Relaxed structures: P63/mmc Sc2O2S(0001) on R-3m RbNdSe2(10-14)

11 cells of Sc2O2S(0001) on 3 of RbNdSe2(10-14), with [5-4-10] along [20-2-1]; the film is strained by +4.4% and −1.3% in the plane and −1.0% along its normal. The learned potential PET-MAD placed the film on the substrate, for up to three pairs of terminations. DFT then relaxed up to 6 Å on each side of the interface, with the rest of the substrate held and the rest of the film rigid, and the same atoms of each slab alone.

The interface (18 Nd, 66 O, 18 Rb, 33 S, 66 Sc and 36 Se atoms), relaxed in r2SCAN+rVV10:
237
Lattice="0 9.3783 0 -13.0316 0 0 0 0 50.4" pbc="T T F"
Se -13.029 1.818 7.216
Se -8.685 1.818 7.216
Se -4.341 1.818 7.216
Rb -10.854 8.514 7.257
Rb -6.51 8.514 7.257
Rb -2.166 8.514 7.257
Nd -10.86 3.738 7.594
Nd -6.516 3.738 7.594
Nd -2.172 3.738 7.594
Se -8.688 5.84 7.6
Se -4.344 5.84 7.6
Se 0 5.84 7.6
Se -10.86 3.883 10.508
Se -6.516 3.883 10.508
Se -2.172 3.883 10.508
Rb -13.03 1.235 10.616
Rb -8.686 1.235 10.616
Rb -4.342 1.235 10.616
Nd -8.689 5.985 10.601
Nd -4.345 5.985 10.601
Nd -0.001 5.985 10.601
Se -10.862 8.018 10.796
Se -6.519 8.018 10.796
Se -2.175 8.018 10.796
Se -8.688 6 13.658
Se -4.344 6 13.658
Se 0 6 13.658
Rb -10.86 3.342 13.856
Rb -6.516 3.342 13.856
Rb -2.172 3.342 13.856
Nd -10.86 8.031 13.856
Nd -6.516 8.031 13.856
Nd -2.172 8.031 13.856
Se -8.688 0.685 14.054
Se -4.344 0.685 14.054
Se 0 0.685 14.054
Se -10.86 8.011 16.837
Se -6.516 8.011 16.837
Se -2.172 8.011 16.837
Nd -8.688 0.665 17.035
Nd -4.344 0.665 17.035
Nd 0 0.665 17.035
Rb -8.688 5.354 17.035
Rb -4.344 5.354 17.035
Rb 0 5.354 17.035
Se -10.86 2.697 17.232
Se -6.516 2.697 17.232
Se -2.172 2.697 17.232
Se -8.704 0.68 20.024
Se -4.337 0.692 20.021
Se -0.002 0.68 20.025
Nd -10.883 2.722 20.224
Nd -6.511 2.695 20.195
Nd -2.17 2.736 20.23
Rb -6.484 7.398 20.232
Rb -2.216 7.407 20.186
Se -8.697 4.738 20.347
Rb -10.842 7.433 20.269
Se -13.014 4.824 20.424
Se -4.364 4.712 20.46
Se -6.539 2.647 23.188
Se -10.936 2.787 23.204
Se -2.107 2.762 23.165
Nd -8.651 4.68 23.297
Rb -8.704 0.094 23.399
Rb -4.34 0.094 23.415
Rb -13.004 0.161 23.416
Nd -0.029 4.868 23.405
Nd -4.352 4.677 23.458
Se -6.445 6.669 23.523
Se -2.307 6.817 23.459
Se -10.672 6.73 24.171
O -8.61 4.075 25.561
O -13.028 5.703 25.658
O -10.237 0.339 25.894
O -5.542 4.313 25.852
O -2.582 4.827 26.048
O -4.547 7.732 26.047
O -1.128 8.472 26.007
O -6.938 0.858 26.056
O -3.573 1.553 26.145
O -0.168 2.325 26.086
Sc -7.107 2.965 26.237
Sc -2.643 6.938 26.234
O -8.013 7.071 26.182
Sc -6.087 6.394 26.364
Sc -12.492 7.426 26.471
Sc -9.319 5.664 26.569
Sc -1.632 0.979 26.708
Sc -11.254 1.776 26.688
Sc -8.535 9.027 26.719
Sc -5.055 0.249 26.793
Sc -3.904 3.548 26.813
Sc -0.664 4.236 26.769
S -11.41 3.945 28.196
S -10.345 7.345 28.245
S -12.623 0.435 28.38
S -9.079 1.475 28.422
S -5.53 2.265 28.429
S -7.761 4.809 28.376
S -4.324 5.651 28.429
S -0.847 6.413 28.387
S -2.003 2.991 28.522
S -6.619 8.248 28.463
S -3.1 9.021 28.472
Sc -5.09 0.256 30.21
Sc -1.557 1.075 30.213
Sc -11.013 1.972 30.175
Sc -7.481 2.833 30.172
Sc -3.938 3.684 30.217
Sc -0.355 4.515 30.201
Sc -9.824 5.391 30.15
Sc -6.272 6.233 30.161
Sc -2.75 7.061 30.172
Sc -12.202 7.923 30.177
Sc -8.636 8.822 30.192
O -7.094 0.824 30.702
O -3.541 1.658 30.717
O -12.986 2.515 30.677
O -9.479 3.4 30.675
O -5.912 4.218 30.709
O -2.331 5.056 30.701
O -11.814 5.907 30.66
O -8.302 6.797 30.66
O -4.711 7.628 30.712
O -1.137 8.458 30.696
O -10.637 9.325 30.676
O -5.077 0.301 32.298
O -1.522 1.153 32.298
O -11 2.006 32.298
O -7.446 2.859 32.298
O -3.892 3.711 32.298
O -0.338 4.564 32.298
O -9.815 5.416 32.298
O -6.261 6.269 32.298
O -2.707 7.122 32.298
O -12.185 7.974 32.298
O -8.631 8.827 32.298
Sc -7.064 0.846 32.808
Sc -3.51 1.699 32.808
Sc -12.987 2.551 32.808
Sc -9.433 3.404 32.808
Sc -5.879 4.257 32.808
Sc -2.325 5.109 32.808
Sc -11.802 5.962 32.808
Sc -8.248 6.814 32.808
Sc -4.694 7.667 32.808
Sc -1.14 8.52 32.808
Sc -10.618 9.372 32.808
S -12.584 0.574 34.593
S -9.029 1.426 34.593
S -5.475 2.279 34.593
S -1.921 3.131 34.593
S -11.399 3.984 34.593
S -7.845 4.836 34.593
S -4.291 5.689 34.593
S -0.737 6.542 34.593
S -10.214 7.394 34.593
S -6.66 8.247 34.593
S -3.106 9.099 34.593
Sc -7.065 0.845 36.378
Sc -3.51 1.698 36.378
Sc -12.988 2.551 36.378
Sc -9.434 3.403 36.378
Sc -5.88 4.256 36.378
Sc -2.326 5.108 36.378
Sc -11.803 5.961 36.378
Sc -8.249 6.814 36.378
Sc -4.695 7.666 36.378
Sc -1.141 8.519 36.378
Sc -10.619 9.371 36.378
O -5.077 0.299 36.887
O -1.523 1.152 36.887
O -11.001 2.005 36.887
O -7.447 2.857 36.887
O -3.893 3.71 36.887
O -0.339 4.562 36.887
O -9.816 5.415 36.887
O -6.262 6.268 36.887
O -2.708 7.12 36.887
O -12.186 7.973 36.887
O -8.632 8.825 36.887
O -7.087 0.811 38.498
O -3.533 1.663 38.498
O -13.011 2.516 38.498
O -9.457 3.368 38.498
O -5.903 4.221 38.498
O -2.349 5.074 38.498
O -11.826 5.926 38.498
O -8.272 6.779 38.498
O -4.718 7.631 38.498
O -1.164 8.484 38.498
O -10.641 9.336 38.498
Sc -5.1 0.265 39
Sc -1.546 1.118 39
Sc -11.023 1.97 39
Sc -7.469 2.823 39
Sc -3.915 3.675 39
Sc -0.361 4.528 39
Sc -9.838 5.381 39
Sc -6.284 6.233 39
Sc -2.73 7.086 39
Sc -12.208 7.938 39
Sc -8.654 8.791 39
S -12.614 0.537 40.779
S -9.06 1.39 40.779
S -5.506 2.242 40.779
S -1.952 3.095 40.779
S -11.429 3.947 40.779
S -7.875 4.8 40.779
S -4.321 5.652 40.779
S -0.767 6.505 40.779
S -10.245 7.358 40.779
S -6.691 8.21 40.779
S -3.137 9.063 40.779
Sc -5.101 0.267 42.554
Sc -1.547 1.119 42.554
Sc -11.024 1.972 42.554
Sc -7.47 2.824 42.554
Sc -3.916 3.677 42.554
Sc -0.362 4.529 42.554
Sc -9.84 5.382 42.554
Sc -6.286 6.234 42.554
Sc -2.732 7.087 42.554
Sc -12.209 7.94 42.554
Sc -8.655 8.792 42.554
O -7.072 0.834 43.109
O -3.518 1.686 43.109
O -12.996 2.539 43.109
O -9.442 3.392 43.109
O -5.888 4.244 43.109
O -2.334 5.097 43.109
O -11.811 5.949 43.109
O -8.257 6.802 43.109
O -4.703 7.654 43.109
O -1.149 8.507 43.109
O -10.626 9.36 43.109

The strained slab of P63/mmc Sc2O2S(0001) alone (66 O, 33 S and 66 Sc atoms), relaxed in r2SCAN+rVV10:
165
Lattice="0 9.3783 0 -13.0316 0 0 0 0 30.24" pbc="T T F"
O -10.631 0.026 6.606
O -7.079 0.877 6.605
O -3.524 1.731 6.606
O -13.001 2.583 6.604
O -9.448 3.435 6.606
O -5.895 4.288 6.605
O -2.337 5.142 6.605
O -11.816 5.996 6.603
O -8.264 6.846 6.605
O -4.708 7.7 6.606
O -1.154 8.553 6.605
Sc -5.114 0.305 7.161
Sc -1.558 1.159 7.16
Sc -11.036 2.012 7.16
Sc -7.484 2.863 7.16
Sc -3.929 3.714 7.161
Sc -0.377 4.569 7.162
Sc -9.852 5.424 7.16
Sc -6.3 6.272 7.162
Sc -2.744 7.128 7.16
Sc -12.221 7.978 7.161
Sc -8.668 8.833 7.16
S -12.618 0.583 8.934
S -9.063 1.436 8.935
S -5.51 2.288 8.934
S -1.956 3.141 8.934
S -11.433 3.993 8.934
S -7.879 4.846 8.934
S -4.326 5.698 8.934
S -0.772 6.55 8.935
S -10.249 7.405 8.935
S -6.695 8.256 8.934
S -3.141 9.109 8.935
Sc -5.101 0.313 10.713
Sc -1.546 1.167 10.713
Sc -11.023 2.02 10.713
Sc -7.469 2.872 10.713
Sc -3.916 3.724 10.713
Sc -0.362 4.576 10.714
Sc -9.839 5.43 10.713
Sc -6.285 6.282 10.714
Sc -2.73 7.135 10.713
Sc -12.208 7.987 10.713
Sc -8.654 8.841 10.714
O -10.642 0.006 11.216
O -7.087 0.859 11.216
O -3.533 1.712 11.216
O -13.011 2.565 11.216
O -9.457 3.416 11.216
O -5.903 4.269 11.216
O -2.349 5.122 11.216
O -11.826 5.974 11.216
O -8.272 6.828 11.216
O -4.719 7.68 11.216
O -1.165 8.532 11.216
O -5.079 0.349 12.826
O -1.525 1.202 12.826
O -11.003 2.054 12.826
O -7.449 2.907 12.826
O -3.894 3.759 12.826
O -0.34 4.612 12.826
O -9.818 5.464 12.826
O -6.264 6.317 12.826
O -2.71 7.17 12.826
O -12.187 8.022 12.826
O -8.633 8.875 12.826
Sc -10.62 0.042 13.336
Sc -7.066 0.894 13.336
Sc -3.512 1.747 13.336
Sc -12.99 2.599 13.336
Sc -9.436 3.452 13.336
Sc -5.882 4.305 13.336
Sc -2.328 5.157 13.336
Sc -11.805 6.01 13.336
Sc -8.251 6.862 13.336
Sc -4.697 7.715 13.336
Sc -1.143 8.568 13.336
S -12.586 0.622 15.121
S -9.032 1.474 15.121
S -5.478 2.327 15.121
S -1.924 3.179 15.121
S -11.401 4.032 15.121
S -7.847 4.884 15.121
S -4.293 5.737 15.121
S -0.739 6.59 15.121
S -10.217 7.442 15.121
S -6.663 8.295 15.121
S -3.109 9.147 15.121
Sc -10.621 0.041 16.906
Sc -7.067 0.893 16.906
Sc -3.513 1.746 16.906
Sc -12.991 2.599 16.906
Sc -9.437 3.451 16.906
Sc -5.882 4.304 16.906
Sc -2.328 5.156 16.906
Sc -11.806 6.009 16.906
Sc -8.252 6.862 16.906
Sc -4.698 7.714 16.906
Sc -1.144 8.567 16.906
O -5.08 0.348 17.415
O -1.526 1.2 17.415
O -11.004 2.053 17.415
O -7.45 2.905 17.415
O -3.895 3.758 17.415
O -0.341 4.61 17.415
O -9.819 5.463 17.415
O -6.265 6.316 17.415
O -2.711 7.168 17.415
O -12.188 8.021 17.415
O -8.634 8.873 17.415
O -10.644 0.006 19.026
O -7.09 0.859 19.026
O -3.536 1.711 19.026
O -13.013 2.564 19.026
O -9.459 3.416 19.026
O -5.905 4.269 19.026
O -2.351 5.122 19.026
O -11.829 5.974 19.026
O -8.274 6.827 19.026
O -4.72 7.679 19.026
O -1.166 8.532 19.026
Sc -5.102 0.313 19.528
Sc -1.548 1.166 19.528
Sc -11.026 2.018 19.528
Sc -7.472 2.871 19.528
Sc -3.917 3.724 19.528
Sc -0.363 4.576 19.528
Sc -9.841 5.429 19.528
Sc -6.287 6.281 19.528
Sc -2.733 7.134 19.528
Sc -12.21 7.986 19.528
Sc -8.656 8.839 19.528
S -12.617 0.585 21.307
S -9.063 1.438 21.307
S -5.509 2.29 21.307
S -1.955 3.143 21.307
S -11.432 3.995 21.307
S -7.878 4.848 21.307
S -4.324 5.7 21.307
S -0.77 6.553 21.307
S -10.247 7.406 21.307
S -6.693 8.258 21.307
S -3.139 9.111 21.307
Sc -5.104 0.315 23.082
Sc -1.55 1.167 23.082
Sc -11.027 2.02 23.082
Sc -7.473 2.872 23.082
Sc -3.919 3.725 23.082
Sc -0.365 4.577 23.082
Sc -9.842 5.43 23.082
Sc -6.288 6.282 23.082
Sc -2.734 7.135 23.082
Sc -12.212 7.988 23.082
Sc -8.658 8.84 23.082
O -10.629 0.029 23.637
O -7.075 0.882 23.637
O -3.521 1.734 23.637
O -12.998 2.587 23.637
O -9.444 3.439 23.637
O -5.89 4.292 23.637
O -2.336 5.145 23.637
O -11.814 5.997 23.637
O -8.26 6.85 23.637
O -4.706 7.702 23.637
O -1.151 8.555 23.637
